Relaxed surfaces of YScCu2S4 (P21/m)

Miller indices refer to the conventional cell with roughly a = 13.2 Å, b = 3.8 Å, c = 6.2 Å, beta = 90.3°. A slab's termination, or an adsorbate's site, needn't be the most stable one. Unless it was free, the lattice is the bulk crystal's, which may come from another functional.

A (10-1) slab (8 Cu, 16 S, 4 Sc and 4 Y atoms), relaxed in r2SCAN:
32
Lattice="3.8583 0 0 0 14.5082 0 0 0 26.0137" pbc="T T F"
S 2.894 10.081 7.532
Cu 2.894 12.219 8.15
S 2.894 4.691 8.673
Cu 0.965 5.855 8.755
S 0.965 13.074 8.975
Y 0.965 10.231 9.267
Sc 0.965 3.179 9.747
S 0.965 7.584 10.128
S 2.894 1.64 10.252
Y 2.894 13.402 10.918
Sc 2.894 6.235 11
S 2.894 10.702 11.356
S 0.965 4.458 11.867
Cu 2.894 3.008 12.067
Cu 0.965 11.389 12.583
S 0.965 13.696 12.754
S 2.894 7.289 13.26
Cu 2.894 9.595 13.431
Cu 0.965 3.468 13.947
S 2.894 2.018 14.147
S 0.965 10.282 14.657
Sc 0.965 0.242 15.014
Y 0.965 7.582 15.096
S 0.965 4.836 15.762
S 2.894 13.401 15.886
Sc 2.894 3.297 16.267
Y 2.894 10.754 16.747
S 2.894 7.91 17.038
Cu 2.894 0.622 17.259
S 0.965 1.786 17.341
Cu 0.965 8.766 17.864
S 0.965 10.903 18.481

A (001) slab (8 Cu, 16 S, 4 Sc and 4 Y atoms), relaxed in r2SCAN with the first 12 atoms held:
32
Lattice="3.8583 0 0 0 13.0714 0 0 0 29.2554" pbc="T T F"
Cu 0.965 0.575 12.301
Sc 2.894 8.126 13.03
Sc 0.965 4.765 13.09
Cu 2.894 12.317 13.819
S 2.894 3.81 14.427
S 0.965 6.967 14.517
S 0.965 0.395 14.626
S 2.894 10.171 14.603
Cu 2.894 5.841 15.436
Y 2.894 1.701 16.14
Y 0.965 11.13 16.149
Cu 0.965 6.991 16.852
Cu 2.894 12.529 7.945
S 2.894 10.329 8.23
S 0.965 0.601 8.339
Y 0.965 11.097 9.785
Y 2.894 1.57 10.046
Cu 0.965 6.944 11.166
S 0.965 2.726 11.445
S 2.894 12.446 11.493
S 2.894 5.884 11.569
S 0.965 9.102 11.673
S 0.965 2.627 17.722
S 2.894 5.783 17.723
S 2.894 12.403 17.729
S 0.965 9.021 17.915
Cu 0.965 0.416 18.125
Sc 2.894 7.835 19.05
Sc 0.965 4.545 19.438
S 0.965 7.005 20.697
S 2.894 3.739 20.75
Cu 2.894 5.907 21.123

A (011) slab (16 Cu, 32 S, 8 Sc and 8 Y atoms), relaxed in r2SCAN with the first 24 atoms held:
64
Lattice="7.2764 0 0 0.1077 13.071 0 0 0 28.571" pbc="T T F"
Sc 5.382 8.262 11.848
Y 1.739 11.296 11.83
S 2.942 0.551 12.637
S 6.573 6.05 12.605
S 3.089 7.122 12.695
S 6.72 12.621 12.663
Y 0.646 1.876 13.47
Sc 4.28 4.91 13.452
Cu 1.277 6.01 13.843
Cu 4.915 0.714 13.87
S 5.5 9.216 14.192
S 5.597 2.855 14.286
S 2.019 10.334 14.285
S 2.116 3.973 14.379
Cu 6.339 7.179 14.728
Cu 2.701 12.475 14.701
Sc 3.336 8.279 15.119
Y 6.97 11.313 15.101
S 0.896 0.568 15.908
S 4.527 6.067 15.876
S 4.674 12.638 15.934
S 1.043 7.139 15.966
Y 5.877 1.893 16.741
Sc 2.234 4.927 16.723
S 2.224 9.136 7.522
S 6.095 10.12 7.518
Y 3.847 10.99 8.498
Cu 3.232 7.67 8.746
Sc 0.192 8.414 8.693
Cu 6.877 11.803 8.685
S 4.972 0.415 9.047
S 1.236 6.023 9.258
S 1.619 12.546 9.318
S 5.207 7.028 9.481
Cu 6.996 0.851 10.036
Cu 3.285 5.668 10.163
Y 2.867 1.629 10.268
Sc 6.45 4.999 10.403
S 0.496 2.796 10.84
S 4.243 3.865 11.041
S 4.109 10.313 11.024
Cu 5.285 12.259 10.959
S 0.316 9.171 11.052
Cu 1.341 7.131 11.258
Cu 6.274 6.058 17.313
S 3.506 2.876 17.547
S 7.3 4.018 17.519
S 3.373 9.324 17.53
Cu 2.331 0.93 17.612
S 7.12 10.393 17.731
Sc 1.166 8.19 18.168
Y 4.749 11.56 18.303
Cu 4.331 7.521 18.408
Cu 0.62 12.337 18.535
S 2.409 6.161 19.09
S 5.997 0.643 19.253
S 6.38 7.166 19.313
S 2.644 12.773 19.524
Cu 4.384 5.519 19.825
Cu 0.739 1.386 19.886
Sc 0.148 4.775 19.878
Y 3.769 2.199 20.073
S 5.392 4.053 21.049
S 1.521 3.069 21.053

A (100) slab (4 Cu, 8 S, 2 Sc and 2 Y atoms), relaxed in r2SCAN with the first 4 atoms held:
16
Lattice="3.8583 0 0 0 6.1692 0 0 0 27.2535" pbc="T T F"
Sc 0.965 3.195 11.953
S 2.894 4.54 12.895
S 0.965 1.642 14.012
Y 2.894 0.105 14.987
S 0.965 1.804 7.633
Sc 2.894 2.894 8.723
Cu 0.965 0.737 9.618
S 0.965 4.587 9.697
Cu 2.894 5.477 10.838
S 2.894 1.635 10.871
Cu 0.965 2.397 16.164
S 0.965 4.722 16.251
S 2.894 1.622 17.348
Cu 2.894 3.936 17.486
Y 0.965 6.116 18.524
S 2.894 4.773 19.606

A (101) slab (8 Cu, 16 S, 4 Sc and 4 Y atoms), relaxed in r2SCAN:
32
Lattice="3.8583 0 0 0 14.3998 0 0 0 25.7133" pbc="T T F"
S 0.965 11.537 7.586
Cu 0.965 9.405 8.143
S 0.965 2.424 8.337
Cu 2.894 1.241 8.465
S 2.894 8.597 8.962
Sc 2.894 11.283 9.122
Y 2.894 4.107 9.407
S 2.894 13.832 9.772
S 0.965 5.726 10.163
Sc 0.965 8.368 10.81
Y 0.965 0.853 10.854
S 0.965 10.902 11.151
S 2.894 2.752 11.689
Cu 0.965 4.188 11.858
S 2.894 7.972 12.427
Cu 2.894 10.262 12.443
Cu 0.965 11.904 13.27
S 0.965 14.194 13.286
Cu 2.894 3.578 13.855
S 0.965 5.014 14.025
S 2.894 11.264 14.563
Y 2.894 6.913 14.859
Sc 2.894 13.798 14.903
S 2.894 2.04 15.551
S 0.965 8.334 15.941
Y 0.965 3.659 16.306
Sc 0.965 10.883 16.592
S 0.965 13.569 16.752
Cu 0.965 6.525 17.249
S 2.894 5.342 17.377
Cu 2.894 12.761 17.571
S 2.894 10.629 18.128
